Relaxed point defects in BiCs3Te3 (P213)

Each is one defect in a periodic cell, named by the atoms that it adds and removes. Nearby atoms may have rearranged, and its site needn't be the most stable one. Unless it was free, the lattice is the bulk crystal's, which may come from another functional.

One Te vacancy (Bi8Cs24Te23, charge +2), relaxed in r2SCAN+rVV10:
55
Lattice="11.1216 11.1216 0 11.1216 0 -11.1216 0 11.1216 -11.1216" pbc="T T T"
Cs 11.966 11.879 -21.489
Bi 18.83 19.664 -19.856
Te 17.977 16.696 -19.427
Bi 15.122 15.241 -19.158
Te 15.075 12.39 -19.041
Cs 11.925 10.276 -17.591
Cs 21.435 17.342 -17.483
Te 8.211 9.556 -17.239
Te 13.929 18.099 -16.341
Cs 15.991 10.379 -15.975
Cs 15.855 21.445 -15.913
Cs 17.576 17.535 -15.724
Te 17.24 13.854 -15.163
Cs 13.336 14.639 -14.549
Bi 8.604 13.354 -14.223
Bi 19.941 13.557 -14.204
Te 12.618 10.76 -13.978
Te 9.648 16.044 -14.047
Te 9.698 5.185 -13.898
Bi 13.504 8.019 -13.634
Bi 13.542 18.977 -13.56
Cs 9.094 9.092 -13.129
Te 16.236 8.33 -12.719
Te 5.1 8.318 -12.586
Cs 15.882 11.986 -11.993
Cs 6.32 15.954 -11.957
Cs 17.451 15.92 -11.874
Cs 4.637 12.006 -11.801
Te 8.268 12.568 -11.469
Te 19.592 12.643 -11.464
Te 13.924 15.161 -10.724
Te 13.928 4.376 -10.609
Cs 10.225 4.75 -10.353
Cs 11.85 11.86 -10.424
Cs 10.222 15.722 -10.327
Te 10.396 19.454 -9.663
Te 10.704 8.344 -9.61
Cs 14.592 7.912 -9.219
Cs 3.62 7.398 -9.08
Bi 7.981 8.591 -8.707
Te 7.15 5.832 -8.349
Te 15.121 11.533 -8.312
Bi 14.254 14.265 -7.99
Cs 7.313 2.005 -7.583
Cs 7.815 12.943 -7.482
Te 11.551 13.907 -7.077
Cs 10.441 6.185 -6.384
Cs 11.982 10.228 -6.376
Te 8.344 9.419 -5.973
Te 2.7 7.157 -5.268
Cs 6.376 6.326 -4.709
Te 5.876 2.668 -3.97
Cs 2.061 3.58 -3.606
Te 12.596 10.575 -2.661
Cs 9.01 9.103 -2.118

One Te vacancy (Bi8Cs24Te23, charge +1, atomic moments summing to 0.6 μB), loosely relaxed in r2SCAN+rVV10:
55
Lattice="11.1216 11.1216 0 11.1216 0 -11.1216 0 11.1216 -11.1216" pbc="T T T"
Cs 11.909 11.947 -21.509
Bi 19.055 19.818 -19.836
Bi 15.18 14.814 -19.461
Te 18.079 17.05 -19.496
Te 14.965 11.948 -19.197
Cs 11.943 10.265 -17.53
Cs 21.432 17.39 -17.466
Te 8.303 9.634 -17.122
Te 13.854 18.162 -16.199
Cs 15.976 10.36 -15.96
Cs 15.886 21.442 -15.918
Cs 17.54 17.554 -15.787
Te 17.215 13.844 -15.164
Cs 13.346 14.628 -14.576
Bi 8.603 13.342 -14.229
Bi 19.912 13.546 -14.191
Te 9.673 16.024 -14.058
Te 9.649 5.175 -13.897
Te 12.642 10.723 -13.916
Bi 13.547 7.98 -13.593
Bi 13.507 19.103 -13.473
Cs 9.095 9.09 -13.136
Te 16.273 8.324 -12.694
Te 5.112 8.343 -12.573
Cs 15.845 11.965 -11.971
Cs 6.341 15.946 -11.932
Cs 17.419 15.943 -11.882
Cs 4.639 11.993 -11.837
Te 8.288 12.577 -11.467
Te 19.517 12.666 -11.451
Te 13.893 4.228 -10.845
Te 13.902 15.16 -10.704
Cs 11.823 11.876 -10.411
Cs 10.23 4.744 -10.332
Cs 10.203 15.807 -10.302
Te 10.691 8.339 -9.599
Te 10.678 19.507 -9.599
Cs 14.614 7.735 -9.179
Cs 3.556 7.512 -9.071
Bi 7.964 8.614 -8.695
Te 7.118 5.862 -8.342
Te 15.075 11.501 -8.316
Bi 14.204 14.239 -7.977
Cs 7.292 1.969 -7.595
Cs 7.687 13.011 -7.537
Te 11.484 13.904 -7.092
Cs 10.437 6.207 -6.376
Cs 11.963 10.243 -6.38
Te 8.341 9.467 -5.962
Te 2.731 7.103 -5.219
Cs 6.405 6.339 -4.684
Te 5.884 2.678 -3.987
Cs 2.037 3.546 -3.612
Te 12.6 10.711 -2.698
Cs 9.077 9.106 -2.024

One Cs vacancy (Bi8Cs23Te24, charge -1), relaxed in r2SCAN+rVV10:
55
Lattice="11.1216 11.1216 0 11.1216 0 -11.1216 0 11.1216 -11.1216" pbc="T T T"
Cs 11.86 11.862 -21.495
Bi 19.096 19.779 -20.021
Te 18.199 17.068 -19.451
Bi 14.269 14.269 -19.111
Te 11.538 13.922 -18.212
Cs 11.929 10.264 -17.548
Te 8.242 9.67 -17.356
Cs 21.466 17.498 -17.407
Te 13.905 18.208 -16.297
Cs 16.013 10.377 -15.967
Cs 15.975 21.47 -15.866
Cs 17.641 17.647 -15.723
Te 17.065 13.908 -15.17
Cs 13.186 14.707 -14.683
Bi 19.786 13.365 -14.285
Bi 8.712 13.513 -14.126
Te 9.667 4.914 -14.005
Te 12.744 10.878 -13.972
Te 9.628 16.266 -13.885
Bi 13.36 19.092 -13.577
Bi 13.494 8.13 -13.542
Te 4.907 8.238 -12.568
Te 16.245 8.357 -12.619
Cs 4.703 11.927 -11.983
Cs 15.84 12.008 -11.953
Cs 6.287 15.997 -11.862
Cs 17.502 15.964 -11.896
Te 19.459 12.565 -11.507
Te 8.269 12.729 -11.393
Te 13.926 4.034 -10.726
Te 13.938 15.146 -10.737
Cs 11.786 11.78 -10.46
Cs 10.258 4.694 -10.319
Cs 10.288 15.82 -10.228
Te 10.76 19.453 -9.679
Te 10.88 8.267 -9.505
Cs 14.695 7.552 -9.064
Cs 3.51 7.528 -9.038
Bi 8.136 8.707 -8.751
Te 7.106 6.012 -8.368
Te 4.039 11.536 -8.321
Te 15.16 11.517 -8.307
Bi 14.248 14.243 -8.006
Cs 7.541 2.095 -7.606
Cs 7.567 13.187 -7.548
Te 11.522 13.935 -7.089
Cs 12.02 10.293 -6.406
Cs 10.373 6.279 -6.242
Te 8.364 9.626 -6
Te 2.75 7.106 -5.12
Cs 6.429 6.437 -4.694
Te 6.006 2.757 -4.021
Cs 2.09 3.528 -3.582
Te 12.572 10.753 -2.79
Cs 9.097 9.084 -2.044

One Bi vacancy (Bi7Cs24Te24, charge -3), loosely relaxed in r2SCAN+rVV10:
55
Lattice="11.1216 11.1216 0 11.1216 0 -11.1216 0 11.1216 -11.1216" pbc="T T T"
Cs 12.331 12.331 -21.043
Bi 19.106 19.813 -19.851
Te 18.26 17.058 -19.536
Te 10.779 13.774 -17.568
Cs 12.035 10.246 -17.365
Cs 21.544 17.449 -17.423
Te 8.271 9.54 -17.11
Te 13.835 18.265 -16.308
Cs 15.865 10.279 -15.942
Cs 17.491 17.489 -15.872
Cs 15.94 21.544 -15.916
Te 17.066 13.835 -15.104
Bi 8.932 13.796 -14.71
Cs 13.12 14.634 -14.693
Bi 19.823 13.523 -14.263
Te 9.549 5.142 -13.961
Te 9.692 16.539 -13.96
Te 12.729 10.414 -13.698
Bi 13.521 19.102 -13.549
Bi 13.789 7.536 -13.318
Cs 9.151 9.132 -13.094
Te 5.139 8.266 -12.7
Te 16.532 8.269 -12.552
Cs 15.875 11.889 -11.975
Cs 4.874 12.033 -12.002
Cs 6.302 15.863 -11.964
Te 8.556 12.726 -11.846
Cs 17.458 15.939 -11.815
Te 13.767 4.677 -11.48
Te 19.647 12.68 -11.496
Te 13.928 15.054 -10.795
Cs 11.802 11.805 -10.443
Cs 10.27 15.871 -10.359
Cs 10.246 4.869 -10.196
Te 10.757 19.641 -9.56
Te 10.431 8.547 -9.507
Cs 3.371 7.386 -9.085
Cs 14.609 7.557 -9.135
Te 4.707 10.756 -8.482
Bi 7.548 8.933 -8.443
Te 6.852 6.056 -8.321
Te 15.051 11.473 -8.313
Bi 14.228 14.238 -8.027
Cs 7.398 2.025 -7.75
Cs 7.56 13.116 -7.617
Te 11.464 13.931 -7.203
Cs 10.281 6.304 -6.375
Cs 11.897 10.274 -6.366
Te 8.285 9.699 -5.698
Te 2.797 6.848 -5.076
Cs 6.462 6.463 -4.656
Te 6.052 2.797 -4.275
Cs 2.028 3.369 -3.737
Te 12.683 10.751 -2.594
Cs 9.171 9.169 -1.947

One Bi vacancy (Bi7Cs24Te24, charge -2, atomic moments summing to 0.5 μB), loosely relaxed in r2SCAN+rVV10:
55
Lattice="11.1216 11.1216 0 11.1216 0 -11.1216 0 11.1216 -11.1216" pbc="T T T"
Cs 12.232 12.244 -21.112
Bi 19.131 19.821 -19.862
Te 18.274 17.072 -19.543
Te 10.787 13.748 -17.504
Cs 12.02 10.224 -17.363
Cs 21.535 17.448 -17.417
Te 8.273 9.54 -17.121
Te 13.828 18.285 -16.301
Cs 15.855 10.299 -15.938
Cs 17.483 17.476 -15.884
Cs 15.941 21.538 -15.917
Te 17.072 13.828 -15.09
Bi 8.901 13.812 -14.714
Cs 13.115 14.703 -14.664
Bi 19.824 13.502 -14.242
Te 9.56 5.116 -13.95
Te 9.674 16.528 -13.946
Te 12.707 10.346 -13.676
Bi 13.503 19.126 -13.547
Bi 13.829 7.531 -13.355
Cs 9.098 9.104 -13.128
Te 5.123 8.266 -12.704
Te 16.536 8.288 -12.575
Cs 15.879 11.881 -11.966
Cs 4.89 12.016 -12.038
Cs 6.316 15.856 -11.951
Te 8.556 12.709 -11.881
Cs 17.458 15.941 -11.822
Te 13.726 4.8 -11.482
Te 19.637 12.67 -11.472
Te 13.949 15.048 -10.797
Cs 11.823 11.829 -10.418
Cs 10.288 15.878 -10.369
Cs 10.208 4.863 -10.183
Te 10.785 19.632 -9.559
Te 10.367 8.549 -9.537
Cs 3.389 7.374 -9.117
Cs 14.691 7.611 -9.121
Te 4.807 10.757 -8.517
Bi 7.538 8.897 -8.417
Te 6.845 6.026 -8.311
Te 15.042 11.474 -8.291
Bi 14.24 14.244 -8.027
Cs 7.388 2.006 -7.725
Cs 7.616 13.125 -7.562
Te 11.476 13.96 -7.205
Cs 10.296 6.31 -6.376
Cs 11.883 10.291 -6.361
Te 8.295 9.677 -5.704
Te 2.809 6.85 -5.103
Cs 6.455 6.45 -4.663
Te 6.02 2.805 -4.264
Cs 2.013 3.387 -3.757
Te 12.685 10.781 -2.597
Cs 9.188 9.175 -1.935

One interstitial Te atom (Bi8Cs24Te25, charge -2), loosely relaxed in r2SCAN+rVV10:
57
Lattice="11.1216 11.1216 0 11.1216 0 -11.1216 0 11.1216 -11.1216" pbc="T T T"
Cs 11.794 11.855 -21.516
Bi 19.561 19.397 -19.499
Te 18.095 16.682 -19.353
Bi 14.363 14.321 -19.185
Te 11.627 13.96 -18.233
Cs 12.013 10.256 -17.678
Cs 21.579 17.352 -17.365
Te 8.427 9.75 -16.777
Te 13.832 18.235 -16.156
Cs 15.97 21.505 -15.991
Cs 15.917 10.427 -15.944
Cs 17.54 17.658 -15.801
Te 17.016 14.006 -15.252
Cs 13.125 14.691 -14.675
Bi 19.827 13.793 -14.509
Bi 8.613 13.474 -14.356
Te 12.538 10.804 -14.016
Te 9.579 16.201 -13.969
Te 9.624 5.367 -13.918
Bi 13.262 7.988 -13.793
Bi 13.49 19.228 -13.419
Cs 9.09 9.133 -13.1
Te 15.891 8.311 -12.702
Te 5.135 8.387 -12.583
Cs 15.775 12.027 -12.025
Cs 4.666 12.054 -12.028
Te 19.511 12.715 -11.882
Cs 17.403 15.965 -11.896
Cs 6.325 16.07 -11.844
Te 8.317 12.627 -11.599
Te 13.911 4.096 -10.784
Te 13.865 15.207 -10.716
Cs 11.837 11.869 -10.428
Cs 10.26 4.663 -10.267
Cs 10.203 15.782 -10.259
Te 17.931 9.771 -10.1
Te 11.189 19.347 -9.845
Te 10.717 8.324 -9.6
Cs 3.679 7.567 -9.078
Cs 14.888 7.615 -9.015
Bi 7.98 8.629 -8.708
Te 4.089 11.564 -8.369
Te 7.132 5.884 -8.314
Te 15.076 11.714 -8.322
Bi 14.101 14.375 -7.937
Cs 7.6 1.754 -7.73
Cs 7.594 13.044 -7.581
Te 11.374 13.892 -7.055
Cs 11.987 10.228 -6.438
Cs 10.4 6.282 -6.307
Te 8.324 9.551 -5.982
Te 2.776 7.085 -5.365
Cs 6.414 6.459 -4.663
Te 5.889 2.811 -4.112
Cs 1.994 3.619 -3.569
Te 12.64 10.833 -2.808
Cs 9.16 9.052 -1.921

One interstitial Te atom (Bi8Cs24Te25, charge -1, atomic moments summing to 0.5 μB), loosely relaxed in r2SCAN+rVV10:
57
Lattice="11.1216 11.1216 0 11.1216 0 -11.1216 0 11.1216 -11.1216" pbc="T T T"
Cs 11.786 11.865 -21.52
Bi 19.516 19.432 -19.518
Te 18.185 16.773 -19.322
Bi 14.317 14.279 -19.153
Te 11.588 13.934 -18.216
Cs 12.055 10.261 -17.642
Cs 21.6 17.338 -17.343
Te 8.447 9.688 -16.866
Te 13.867 18.219 -16.198
Cs 15.953 21.513 -15.996
Cs 15.929 10.436 -15.943
Cs 17.553 17.65 -15.752
Te 17.025 14.012 -15.279
Cs 13.126 14.697 -14.677
Bi 19.831 13.792 -14.516
Bi 8.656 13.515 -14.315
Te 12.514 10.807 -14.01
Te 9.635 5.36 -13.909
Te 9.599 16.239 -13.939
Bi 13.259 8.002 -13.781
Bi 13.531 19.185 -13.477
Cs 9.089 9.134 -13.077
Te 15.904 8.315 -12.701
Te 5.151 8.387 -12.605
Cs 4.667 12.054 -12.032
Cs 15.739 12.072 -12.049
Te 19.499 12.702 -11.896
Cs 17.406 15.963 -11.894
Cs 6.326 16.076 -11.858
Te 8.314 12.641 -11.577
Te 13.928 4.086 -10.747
Te 13.858 15.238 -10.713
Cs 11.837 11.865 -10.42
Cs 10.262 4.662 -10.266
Cs 10.219 15.738 -10.259
Te 17.882 9.705 -10.167
Te 11.078 19.332 -9.705
Te 10.722 8.323 -9.608
Cs 3.681 7.578 -9.088
Cs 14.813 7.609 -9.036
Bi 7.988 8.634 -8.708
Te 4.07 11.54 -8.374
Te 7.117 5.895 -8.327
Te 15.077 11.722 -8.332
Bi 14.104 14.384 -7.94
Cs 7.573 1.809 -7.752
Cs 7.585 13.029 -7.596
Te 11.383 13.894 -7.05
Cs 11.987 10.232 -6.437
Cs 10.4 6.282 -6.309
Te 8.315 9.564 -5.983
Te 2.791 7.087 -5.34
Cs 6.421 6.45 -4.675
Te 5.938 2.795 -4.108
Cs 2.008 3.609 -3.565
Te 12.645 10.788 -2.784
Cs 9.169 9.064 -1.985

One interstitial Cs atom (Bi8Cs25Te24, charge +1), loosely relaxed in r2SCAN+rVV10:
57
Lattice="11.1216 11.1216 0 11.1216 0 -11.1216 0 11.1216 -11.1216" pbc="T T T"
Cs 11.909 11.827 -21.524
Te 18.149 17.387 -19.484
Bi 19.243 20.096 -19.339
Bi 14.2 14.253 -19.039
Te 11.471 13.901 -18.14
Cs 12.113 10.321 -17.499
Cs 21.429 17.286 -17.344
Te 8.571 9.617 -16.635
Te 13.777 18.203 -16.155
Cs 16.079 21.415 -15.972
Cs 15.867 10.31 -15.882
Cs 17.474 17.537 -15.752
Te 17.033 13.867 -15.203
Cs 13.04 14.672 -14.598
Bi 19.774 13.59 -14.345
Bi 8.742 13.644 -14.201
Te 12.478 10.759 -13.882
Te 9.537 5.148 -13.822
Te 9.505 16.442 -13.793
Bi 13.073 7.937 -13.697
Bi 13.571 19.226 -13.465
Cs 9.034 9.098 -12.966
Te 15.733 8.075 -12.651
Te 5.177 8.248 -12.554
Cs 15.732 11.871 -12.024
Cs 4.825 11.92 -11.872
Cs 6.138 15.742 -11.76
Cs 17.359 15.802 -11.846
Te 19.478 12.359 -11.709
Te 8.452 12.703 -11.482
Te 13.817 3.987 -10.65
Te 13.881 15.065 -10.678
Cs 11.873 11.728 -10.312
Cs 10.167 4.493 -10.224
Cs 10.312 15.816 -10.123
Te 10.716 8.151 -9.652
Te 10.768 19.532 -9.329
Cs 3.516 7.526 -9.056
Cs 14.492 7.475 -9.023
Bi 7.92 8.481 -8.99
Te 7.005 5.813 -8.357
Te 15.222 11.464 -8.317
Te 4.072 11.562 -8.247
Bi 14.278 14.19 -7.95
Cs 7.542 13.225 -7.602
Cs 7.604 1.975 -7.508
Te 11.556 13.828 -7.01
Cs 12.034 10.195 -6.529
Te 8.141 9.608 -6.361
Cs 10.27 6.248 -6.301
Te 2.646 7.066 -5.249
Cs 6.293 6.4 -4.732
Te 6.009 2.724 -3.993
Cs 2.052 3.615 -3.492
Cs 9.694 9.749 -3.149
Te 13.021 10.921 -2.839
Cs 7.924 8.005 -0.506

One interstitial Bi atom (Bi9Cs24Te24, charge +3), relaxed in r2SCAN+rVV10:
57
Lattice="11.1216 11.1216 0 11.1216 0 -11.1216 0 11.1216 -11.1216" pbc="T T T"
Cs 11.968 11.891 -21.52
Bi 19.075 19.806 -20.001
Te 18.078 16.889 -19.568
Te 15.448 12.357 -19.117
Bi 13.932 14.962 -18.71
Te 11.4 13.912 -18.173
Cs 11.898 10.243 -17.597
Cs 21.456 17.356 -17.47
Te 8.223 9.512 -17.304
Te 13.94 17.9 -16.56
Cs 15.854 10.375 -15.984
Cs 15.831 21.34 -16.049
Cs 17.599 17.385 -15.845
Te 17.175 13.778 -15.074
Cs 13.204 14.51 -14.577
Bi 19.875 13.437 -14.101
Bi 8.57 13.375 -14.016
Te 9.665 16.001 -13.957
Te 9.684 5.051 -13.914
Te 12.439 10.746 -13.949
Bi 13.513 18.76 -13.727
Bi 13.402 8.039 -13.629
Cs 9.018 8.958 -13.116
Te 5.061 8.121 -12.766
Te 16.118 8.522 -12.775
Cs 4.435 11.652 -12.125
Cs 15.778 12.062 -11.968
Cs 17.445 15.823 -11.86
Te 19.548 12.556 -11.37
Te 7.937 12.693 -11.146
Te 13.87 15.183 -10.787
Te 14.135 4.18 -10.637
Cs 11.75 11.909 -10.393
Cs 10.295 4.694 -10.271
Cs 10.25 15.784 -10.233
Te 10.647 19.481 -9.715
Te 10.713 8.347 -9.63
Bi 5.744 14.349 -9.65
Cs 3.525 7.449 -9.167
Cs 14.695 7.86 -9.233
Bi 7.985 8.662 -8.719
Te 7.095 5.926 -8.457
Te 15.182 11.551 -8.351
Bi 14.379 14.301 -8.08
Cs 7.483 2.049 -7.56
Te 11.714 13.947 -7.077
Cs 8.163 13.027 -6.977
Cs 11.98 10.188 -6.468
Cs 10.291 6.295 -6.259
Te 8.259 9.469 -5.954
Te 2.678 7.143 -5.236
Cs 6.319 6.34 -4.901
Te 5.933 2.599 -3.928
Cs 2.068 3.557 -3.627
Te 12.522 10.339 -2.776
Cs 8.941 9.112 -2.081
Cs 6.394 5.317 -1.245

One interstitial Bi atom (Bi9Cs24Te24, charge +2, atomic moments summing to 0.6 μB), loosely relaxed in r2SCAN+rVV10:
57
Lattice="11.1216 11.1216 0 11.1216 0 -11.1216 0 11.1216 -11.1216" pbc="T T T"
Cs 11.9 11.901 -21.55
Bi 19.115 19.79 -19.989
Te 18.118 16.91 -19.644
Bi 14.011 14.591 -18.691
Te 11.358 13.851 -18.138
Cs 11.921 10.197 -17.622
Cs 21.46 17.368 -17.477
Te 8.265 9.489 -17.258
Te 13.891 18.039 -16.466
Cs 15.866 10.387 -16.015
Cs 15.869 21.38 -16.042
Cs 17.55 17.411 -15.921
Te 17.089 13.813 -15.101
Cs 13.182 14.609 -14.575
Bi 19.816 13.453 -14.159
Te 12.458 10.763 -13.976
Bi 8.607 13.395 -13.986
Te 9.647 5.056 -13.936
Te 9.643 16.06 -13.935
Bi 13.504 18.877 -13.681
Bi 13.398 8.049 -13.628
Cs 9.01 9.034 -13.125
Te 5.093 8.151 -12.77
Te 16.115 8.514 -12.772
Cs 4.516 11.688 -12.199
Cs 15.754 12.074 -11.986
Cs 17.428 15.871 -11.866
Te 19.487 12.571 -11.438
Te 8.093 12.641 -11.129
Te 13.894 15.233 -10.767
Te 14.043 4.264 -10.416
Cs 11.84 11.896 -10.388
Cs 10.244 4.702 -10.263
Cs 10.275 15.796 -10.232
Bi 5.74 14.201 -9.654
Te 10.718 19.468 -9.707
Te 10.698 8.348 -9.627
Cs 3.538 7.547 -9.188
Cs 14.749 7.836 -9.159
Bi 7.978 8.671 -8.701
Te 7.059 5.939 -8.433
Te 15.187 11.592 -8.344
Te 4.188 11.958 -8.31
Bi 14.373 14.341 -8.058
Cs 7.52 2.01 -7.558
Te 11.706 13.963 -7.055
Cs 8.12 13.035 -6.997
Cs 11.975 10.211 -6.47
Cs 10.33 6.267 -6.288
Te 8.281 9.458 -5.929
Te 2.682 7.085 -5.21
Cs 6.322 6.341 -4.869
Te 5.971 2.631 -3.93
Cs 2.034 3.535 -3.581
Te 12.526 10.47 -2.789
Cs 8.988 9.083 -2.052
Cs 6.313 5.255 -1.208

Te in place of one Cs atom (Bi8Cs23Te25, charge +1), relaxed in r2SCAN+rVV10:
56
Lattice="11.1216 11.1216 0 11.1216 0 -11.1216 0 11.1216 -11.1216" pbc="T T T"
Cs 11.814 11.75 -21.512
Bi 18.735 19.957 -19.307
Bi 14.302 14.205 -19.189
Te 11.553 13.921 -18.351
Te 17.863 17.185 -18.374
Cs 12.115 10.25 -17.6
Cs 21.576 17.555 -17.437
Te 8.533 10.001 -16.907
Te 14.308 18.079 -16.367
Cs 16.015 10.196 -16.024
Cs 16.094 21.445 -15.919
Te 17.363 17.709 -15.545
Te 16.816 13.761 -15.347
Bi 19.551 13.791 -14.695
Cs 13.104 14.578 -14.716
Te 8.744 5.653 -14.304
Bi 8.713 13.584 -14.172
Te 12.731 10.664 -13.913
Te 9.672 16.307 -13.842
Bi 13.617 18.874 -13.639
Bi 13.585 7.933 -13.528
Cs 9.093 9.258 -13.132
Te 5.242 8.05 -12.767
Te 16.319 8.268 -12.626
Cs 4.769 11.84 -12.031
Cs 15.911 11.927 -12.021
Te 19.685 12.788 -12.005
Cs 17.25 15.721 -11.856
Cs 6.423 16.013 -11.586
Te 8.372 12.697 -11.424
Te 13.981 3.941 -10.826
Te 13.799 15.199 -10.691
Cs 10.302 4.808 -10.591
Cs 11.91 11.859 -10.401
Cs 10.217 15.819 -10.139
Te 10.871 8.348 -9.628
Te 10.092 19.511 -9.575
Cs 14.639 7.535 -9.155
Cs 3.648 7.511 -9.101
Bi 8.13 8.719 -8.759
Te 7.205 5.998 -8.432
Te 4.066 11.455 -8.393
Te 15.242 11.63 -8.304
Bi 14.22 14.324 -7.956
Cs 7.622 2.189 -7.591
Cs 7.551 13.063 -7.587
Te 11.504 13.927 -7.003
Cs 12.129 10.274 -6.444
Cs 10.551 6.308 -6.304
Te 8.456 9.607 -6.03
Te 2.819 6.945 -5.115
Cs 6.521 6.396 -4.712
Te 5.986 2.811 -3.919
Cs 2.049 3.427 -3.532
Te 12.719 10.467 -2.724
Cs 9.028 9.1 -2.141

Te in place of one Cs atom (Bi8Cs23Te25, charge +3), relaxed in r2SCAN+rVV10:
56
Lattice="11.1216 11.1216 0 11.1216 0 -11.1216 0 11.1216 -11.1216" pbc="T T T"
Cs 11.746 11.756 -21.604
Te 20.977 19.716 -20.633
Bi 18.438 19.685 -19.399
Bi 14.164 14.17 -19.188
Te 17.893 16.845 -18.761
Te 11.392 13.947 -18.378
Cs 21.666 17.454 -17.615
Cs 11.696 10.294 -17.464
Te 7.894 9.035 -16.574
Te 14.58 17.912 -16.503
Cs 16.02 10.609 -15.859
Cs 15.736 21.674 -15.895
Te 17.535 17.546 -15.808
Te 16.838 14.592 -15.449
Bi 19.679 13.946 -14.92
Cs 12.962 14.537 -14.755
Te 9.03 5.649 -14.334
Bi 8.711 13.572 -14.121
Te 12.72 10.849 -13.86
Te 9.647 16.289 -13.831
Bi 13.941 18.452 -13.664
Te 12.724 21.001 -13.645
Bi 13.568 8.109 -13.529
Te 5.646 7.898 -13.189
Cs 9.316 9.313 -12.902
Te 16.283 8.399 -12.59
Te 19.701 12.712 -12.382
Cs 15.887 12.064 -11.975
Cs 4.765 11.703 -11.947
Cs 17.476 15.734 -11.687
Cs 6.376 16.022 -11.627
Te 8.377 12.729 -11.38
Te 13.94 3.859 -10.84
Te 13.887 15.275 -10.643
Cs 10.283 4.762 -10.536
Cs 11.927 11.927 -10.299
Cs 10.275 15.89 -10.168
Te 10.858 8.364 -9.503
Cs 14.532 7.465 -9.272
Cs 3.764 7.572 -8.96
Bi 8.115 8.712 -8.663
Te 7.261 5.977 -8.304
Te 3.853 11.398 -8.284
Te 15.287 11.61 -8.345
Bi 14.333 14.323 -7.929
Cs 7.469 12.967 -7.7
Cs 7.569 2.167 -7.336
Te 11.627 13.911 -6.956
Cs 12.071 10.269 -6.341
Cs 10.597 6.374 -6.21
Te 8.397 9.652 -5.949
Te 2.806 7.282 -5.151
Cs 6.453 6.46 -4.658
Te 5.972 2.803 -3.841
Cs 2.173 3.793 -3.54
Cs 8.984 8.975 -2.131

Te in place of one Cs atom (Bi8Cs23Te25, charge -1), loosely relaxed in r2SCAN+rVV10:
56
Lattice="11.1216 11.1216 0 11.1216 0 -11.1216 0 11.1216 -11.1216" pbc="T T T"
Bi 19.336 19.765 -19.831
Te 18.213 17.013 -19.455
Bi 14.364 14.34 -19.136
Te 11.706 14.083 -18.022
Cs 12.012 10.48 -17.791
Cs 21.532 17.395 -17.334
Te 8.394 9.571 -17.08
Te 13.945 18.214 -16.291
Cs 15.988 21.531 -15.954
Cs 15.957 10.419 -15.914
Cs 17.604 17.578 -15.837
Te 17.193 13.912 -15.151
Cs 13.237 14.762 -14.594
Bi 8.706 13.532 -14.283
Bi 19.917 13.641 -14.261
Te 12.572 10.728 -13.977
Te 9.644 16.257 -13.903
Te 9.684 5.228 -13.803
Bi 13.522 8.014 -13.565
Bi 13.545 19.163 -13.569
Cs 9.097 9.112 -13.182
Te 5.161 8.421 -12.654
Te 16.247 8.363 -12.629
Cs 15.641 12.008 -12.026
Cs 4.429 12.026 -11.905
Cs 6.344 15.967 -11.873
Cs 17.423 16.07 -11.879
Te 8.27 12.598 -11.576
Te 19.208 12.773 -11.558
Te 13.964 4.159 -10.734
Te 13.913 15.229 -10.678
Te 21.126 10.884 -10.351
Cs 11.815 11.839 -10.386
Cs 10.376 4.376 -10.176
Cs 10.224 15.734 -10.238
Te 10.747 8.228 -9.702
Te 11 19.278 -9.499
Cs 14.74 7.564 -9.06
Cs 3.683 7.695 -9.073
Bi 8.02 8.635 -8.813
Te 7.133 5.916 -8.344
Te 4.183 11.615 -8.286
Te 15.213 11.563 -8.35
Bi 14.294 14.281 -7.963
Cs 7.797 1.923 -7.6
Cs 7.617 13.209 -7.604
Te 11.569 13.888 -7.042
Cs 12.024 10.217 -6.505
Cs 10.393 6.39 -6.29
Te 8.329 9.641 -6.111
Te 2.791 7.122 -5.172
Cs 6.454 6.451 -4.699
Te 5.99 2.789 -4.084
Cs 2.075 3.561 -3.476
Te 12.585 10.719 -2.836
Cs 9.123 9.087 -2.171

Te in place of one Cs atom (Bi8Cs23Te25, charge -3), loosely relaxed in r2SCAN+rVV10:
56
Lattice="11.1216 11.1216 0 11.1216 0 -11.1216 0 11.1216 -11.1216" pbc="T T T"
Cs 12.004 11.938 -21.323
Bi 19.522 20.36 -19.827
Te 18.268 17.792 -19.466
Bi 14.113 14.15 -19.202
Te 11.304 13.924 -17.99
Cs 12.247 10.327 -17.568
Te 15.708 15.728 -17.388
Cs 21.324 17.531 -17.259
Te 8.7 9.965 -17.015
Cs 16.351 20.01 -16.486
Cs 15.866 10.381 -15.988
Te 13.239 18.306 -15.493
Te 18.3 12.805 -14.945
Cs 12.959 14.594 -14.692
Bi 8.646 13.637 -14.273
Te 9.49 16.377 -13.874
Te 12.662 10.665 -13.799
Te 9.683 5.281 -13.738
Bi 13.528 7.896 -13.524
Bi 20.675 13.452 -13.54
Cs 17.017 16.08 -13.505
Cs 9.033 9.115 -13.089
Bi 13.356 19.622 -12.989
Te 16.26 8.283 -12.662
Te 5.131 8.547 -12.621
Cs 4.657 12.148 -12.049
Cs 16.013 11.954 -11.873
Cs 6.321 15.991 -11.619
Te 8.391 12.709 -11.518
Te 19.625 12.576 -10.97
Te 13.859 4.269 -10.931
Te 14.062 15.106 -10.815
Cs 11.872 11.885 -10.33
Cs 10.323 15.917 -10.243
Cs 10.21 4.742 -10.108
Te 11.026 19.541 -9.667
Te 10.741 8.416 -9.575
Cs 14.571 7.469 -9.074
Cs 3.648 7.561 -9.141
Bi 7.926 8.69 -8.808
Te 7.003 5.954 -8.509
Te 4.316 11.376 -8.384
Te 15.168 11.466 -8.201
Bi 14.381 14.259 -8.046
Cs 7.478 13.397 -7.537
Cs 7.504 2.175 -7.423
Te 11.643 14.059 -7.126
Cs 10.261 6.317 -6.329
Cs 11.96 10.362 -6.272
Te 8.231 9.642 -6.123
Te 2.738 7.089 -5.182
Cs 6.4 6.437 -4.771
Te 5.908 2.767 -4.017
Cs 2.133 3.672 -3.574
Te 12.393 11.167 -2.633
Cs 8.976 9.256 -2.086
